Relaxed structures: Fm-3m TiN(100) on Pnma SrCaSi(100)

10 cells of TiN(100) on 2 of SrCaSi(100), with [021] along [001]; the film is strained by +3.8% and −3.8% in the plane and +0.2% along its normal. The learned potential PET-MAD placed the film on the substrate, for up to three pairs of terminations. DFT then relaxed up to 6 Å on each side of the interface, with the rest of the substrate held and the rest of the film rigid, and the same atoms of each slab alone.

The interface (24 Ca, 60 N, 24 Si, 24 Sr and 60 Ti atoms), relaxed in r2SCAN+rVV10:
192
Lattice="0 9.1053 0 -9.8219 0 0 0 0 50.4" pbc="T T F"
Sr -8.594 7.402 7.093
Sr -3.683 7.402 7.093
Ca -8.6 3.647 7.725
Ca -3.689 3.647 7.725
Si -6.138 5.574 8.337
Si -1.227 5.574 8.337
Si -8.596 0.948 8.914
Si -3.685 0.948 8.914
Ca -6.138 8.548 9.489
Ca -1.227 8.548 9.489
Sr -6.137 2.92 10.447
Sr -1.226 2.92 10.447
Sr -8.593 6.197 10.82
Sr -3.682 6.197 10.82
Ca -8.595 0.663 11.901
Ca -3.684 0.663 11.901
Si -6.139 8.139 12.535
Si -1.228 8.139 12.535
Si -8.594 3.587 12.808
Si -3.683 3.587 12.808
Ca -6.139 5.227 13.496
Ca -1.228 5.227 13.496
Sr -6.139 1.633 14.515
Sr -1.228 1.633 14.515
Sr -8.594 7.472 14.861
Sr -3.683 7.472 14.861
Ca -8.594 3.878 15.88
Ca -3.683 3.878 15.88
Si -6.139 5.519 16.568
Si -1.228 5.519 16.568
Si -8.594 0.966 16.841
Si -3.683 0.966 16.841
Ca -6.139 8.431 17.529
Ca -1.228 8.431 17.529
Sr -6.139 2.92 18.548
Sr -1.228 2.92 18.548
Sr -8.594 6.186 18.894
Sr -3.683 6.186 18.894
Ca -8.594 0.674 19.913
Ca -3.683 0.674 19.913
Si -6.139 8.139 20.601
Si -1.228 8.139 20.601
Si -8.594 3.587 20.874
Si -3.683 3.587 20.874
Ca -6.139 5.227 21.562
Ca -1.228 5.227 21.562
Sr -6.139 1.633 22.581
Sr -1.228 1.633 22.581
Sr -8.594 7.472 22.927
Sr -3.683 7.472 22.927
Ca -8.594 3.878 23.946
Ca -3.683 3.878 23.946
Si -6.139 5.519 24.635
Si -1.228 5.519 24.635
Si -8.594 0.966 24.907
Si -3.683 0.966 24.907
Ca -6.109 8.403 25.587
Ca -1.242 8.401 25.569
Sr -6.138 2.943 26.603
Sr -1.204 2.948 26.591
Sr -8.591 6.162 26.966
Sr -3.682 6.116 27.267
Ca -3.653 0.527 27.938
Ca -8.572 0.516 27.988
Si -6.114 8.143 28.545
Si -1.203 8.058 28.548
Si -8.536 3.545 29.002
Si -3.613 3.503 29.142
Ca -0.899 5.393 29.951
Ca -6.543 5.64 29.995
Sr -1.254 1.69 30.154
Sr -5.995 1.845 30.181
N -0.295 5.181 32.54
N -7.1 6.068 32.509
N -5.171 0.634 32.602
N -2.18 1.532 32.629
N -6.148 3.32 32.595
N -9.125 2.409 32.672
Ti -8.151 4.228 32.695
N -3.176 4.276 32.735
N -4.162 6.983 32.66
Ti -6.124 7.916 32.736
N -1.229 7.904 32.697
N -8.123 8.815 32.682
Ti -4.105 2.451 32.782
Ti -5.084 5.134 32.812
Ti -9.1 7.011 32.787
Ti -3.181 8.793 32.794
Ti -0.216 0.581 32.9
Ti -7.209 1.521 32.894
Ti -1.254 3.381 32.871
Ti -2.255 6.107 32.862
Ti -5.153 0.624 34.803
N -0.239 0.611 34.844
N -7.131 1.524 34.833
Ti -2.225 1.528 34.835
N -4.181 2.437 34.794
Ti -9.097 2.461 34.846
Ti -6.148 3.354 34.795
N -1.232 3.355 34.825
N -8.101 4.26 34.753
N -5.158 5.167 34.79
Ti -0.223 5.172 34.813
Ti -7.12 6.062 34.765
N -2.219 6.083 34.824
N -9.083 6.985 34.777
Ti -4.209 7.005 34.834
N -6.14 7.896 34.758
Ti -8.077 8.776 34.846
N -3.196 8.809 34.784
Ti -3.197 4.252 34.859
Ti -1.236 7.895 34.853
N -5.158 0.613 36.936
Ti -0.246 0.61 36.906
Ti -7.118 1.53 36.895
N -2.211 1.527 36.95
Ti -4.179 2.43 36.891
N -6.139 3.347 36.936
Ti -1.226 3.347 36.901
Ti -8.101 4.262 36.879
Ti -5.167 5.164 36.885
N -0.244 5.169 36.937
N -7.118 6.078 36.919
Ti -2.213 6.087 36.901
Ti -9.078 6.985 36.882
N -4.175 6.988 36.943
Ti -6.134 7.899 36.882
N -8.101 8.809 36.949
Ti -3.197 8.813 36.889
N -9.087 2.438 36.952
N -3.194 4.259 36.957
N -1.228 7.899 36.956
Ti -5.159 0.616 39.042
N -0.245 0.615 39.014
N -7.12 1.525 39.014
Ti -2.212 1.526 39.042
Ti -9.087 2.437 39.042
N -4.173 2.436 39.014
Ti -6.141 3.347 39.042
N -1.227 3.346 39.014
N -8.102 4.257 39.014
Ti -3.194 4.258 39.042
N -5.156 5.168 39.014
Ti -0.247 5.169 39.042
Ti -7.123 6.079 39.042
N -2.209 6.078 39.014
N -9.084 6.989 39.014
Ti -4.176 6.99 39.042
N -6.138 7.899 39.014
Ti -1.23 7.9 39.042
Ti -8.105 8.811 39.042
N -3.191 8.81 39.014
N -5.156 0.614 41.144
Ti -0.246 0.613 41.124
Ti -7.122 1.524 41.124
N -2.209 1.524 41.144
N -9.085 2.435 41.144
Ti -4.175 2.434 41.124
N -6.138 3.346 41.144
Ti -1.228 3.345 41.124
Ti -8.104 4.255 41.124
N -3.192 4.256 41.144
Ti -5.157 5.166 41.124
N -0.245 5.167 41.144
N -7.12 6.077 41.144
Ti -2.211 6.077 41.124
Ti -9.086 6.987 41.124
N -4.174 6.988 41.144
Ti -6.139 7.897 41.124
N -1.227 7.898 41.144
N -8.103 8.809 41.144
Ti -3.193 8.808 41.124
Ti -5.155 0.613 43.124
Ti -2.208 1.524 43.124
Ti -9.084 2.434 43.124
Ti -6.137 3.345 43.124
Ti -3.19 4.255 43.124
Ti -0.244 5.166 43.124
Ti -7.119 6.077 43.124
Ti -4.173 6.987 43.124
Ti -1.226 7.898 43.124
Ti -8.101 8.808 43.124
N -0.243 0.615 43.307
N -7.118 1.525 43.307
N -4.171 2.436 43.307
N -1.225 3.346 43.307
N -8.1 4.257 43.307
N -5.154 5.168 43.307
N -2.207 6.078 43.307
N -9.082 6.989 43.307
N -6.136 7.899 43.307
N -3.189 8.81 43.307

The strained slab of Fm-3m TiN(100) alone (60 N and 60 Ti atoms), relaxed in r2SCAN+rVV10:
120
Lattice="0 9.1053 0 -9.8219 0 0 0 0 24" pbc="T T F"
N -5.143 0.621 6.677
N -2.197 1.532 6.677
N -9.072 2.442 6.677
N -6.126 3.353 6.677
N -3.179 4.263 6.677
N -0.232 5.174 6.677
N -7.108 6.085 6.677
N -4.161 6.995 6.677
N -1.215 7.906 6.677
N -8.09 8.816 6.677
Ti -0.232 0.621 6.849
Ti -7.108 1.532 6.849
Ti -4.161 2.442 6.849
Ti -1.214 3.353 6.849
Ti -8.089 4.263 6.849
Ti -5.143 5.174 6.849
Ti -2.197 6.084 6.849
Ti -9.072 6.995 6.849
Ti -6.125 7.905 6.849
Ti -3.179 8.816 6.849
N -0.232 0.621 8.825
N -7.107 1.532 8.825
N -4.161 2.442 8.825
N -1.214 3.353 8.825
N -8.089 4.263 8.825
N -5.143 5.174 8.825
N -2.196 6.085 8.825
N -9.072 6.995 8.825
N -6.125 7.905 8.825
N -3.179 8.816 8.825
Ti -5.143 0.622 8.865
Ti -2.197 1.532 8.865
Ti -9.071 2.442 8.865
Ti -6.125 3.353 8.865
Ti -3.179 4.263 8.865
Ti -0.232 5.174 8.865
Ti -7.107 6.085 8.865
Ti -4.16 6.995 8.865
Ti -1.214 7.905 8.865
Ti -8.089 8.816 8.865
Ti -0.232 0.622 10.918
Ti -7.107 1.532 10.918
Ti -4.161 2.442 10.918
Ti -1.215 3.353 10.918
Ti -8.089 4.264 10.918
Ti -5.143 5.175 10.918
Ti -2.196 6.085 10.918
Ti -9.072 6.995 10.918
Ti -6.125 7.905 10.918
Ti -3.179 8.816 10.918
N -5.143 0.622 10.977
N -2.196 1.532 10.977
N -9.072 2.443 10.977
N -6.125 3.353 10.977
N -3.179 4.264 10.977
N -0.232 5.174 10.977
N -7.107 6.085 10.977
N -4.16 6.995 10.977
N -1.214 7.906 10.977
N -8.089 8.816 10.977
N -0.23 0.621 13.044
N -7.106 1.532 13.044
N -4.159 2.442 13.044
N -1.212 3.353 13.044
N -8.088 4.263 13.044
N -5.141 5.174 13.044
N -2.195 6.084 13.044
N -9.07 6.995 13.044
N -6.123 7.905 13.044
N -3.177 8.816 13.044
Ti -5.144 0.622 13.072
Ti -2.197 1.533 13.072
Ti -9.073 2.443 13.072
Ti -6.126 3.354 13.072
Ti -3.18 4.264 13.072
Ti -0.233 5.175 13.072
Ti -7.108 6.085 13.072
Ti -4.162 6.996 13.072
Ti -1.215 7.906 13.072
Ti -8.091 8.817 13.072
N -5.142 0.62 15.174
Ti -0.232 0.62 15.154
Ti -7.107 1.53 15.154
N -2.195 1.531 15.174
N -9.07 2.441 15.174
Ti -4.161 2.441 15.154
N -6.124 3.352 15.174
Ti -1.214 3.351 15.154
Ti -8.089 4.262 15.154
N -3.177 4.262 15.174
Ti -5.143 5.172 15.154
N -0.231 5.173 15.174
N -7.106 6.083 15.174
Ti -2.196 6.083 15.154
Ti -9.072 6.993 15.154
N -4.159 6.994 15.174
Ti -6.125 7.904 15.154
N -1.213 7.904 15.174
N -8.088 8.815 15.174
Ti -3.179 8.814 15.154
Ti -5.14 0.62 17.154
Ti -2.194 1.53 17.154
Ti -9.069 2.441 17.154
Ti -6.123 3.351 17.154
Ti -3.176 4.262 17.154
Ti -0.23 5.172 17.154
Ti -7.105 6.083 17.154
Ti -4.158 6.993 17.154
Ti -1.212 7.904 17.154
Ti -8.087 8.814 17.154
N -0.228 0.621 17.337
N -7.103 1.532 17.337
N -4.157 2.442 17.337
N -1.21 3.353 17.337
N -8.086 4.263 17.337
N -5.139 5.174 17.337
N -2.192 6.084 17.337
N -9.068 6.995 17.337
N -6.121 7.905 17.337
N -3.175 8.816 17.337
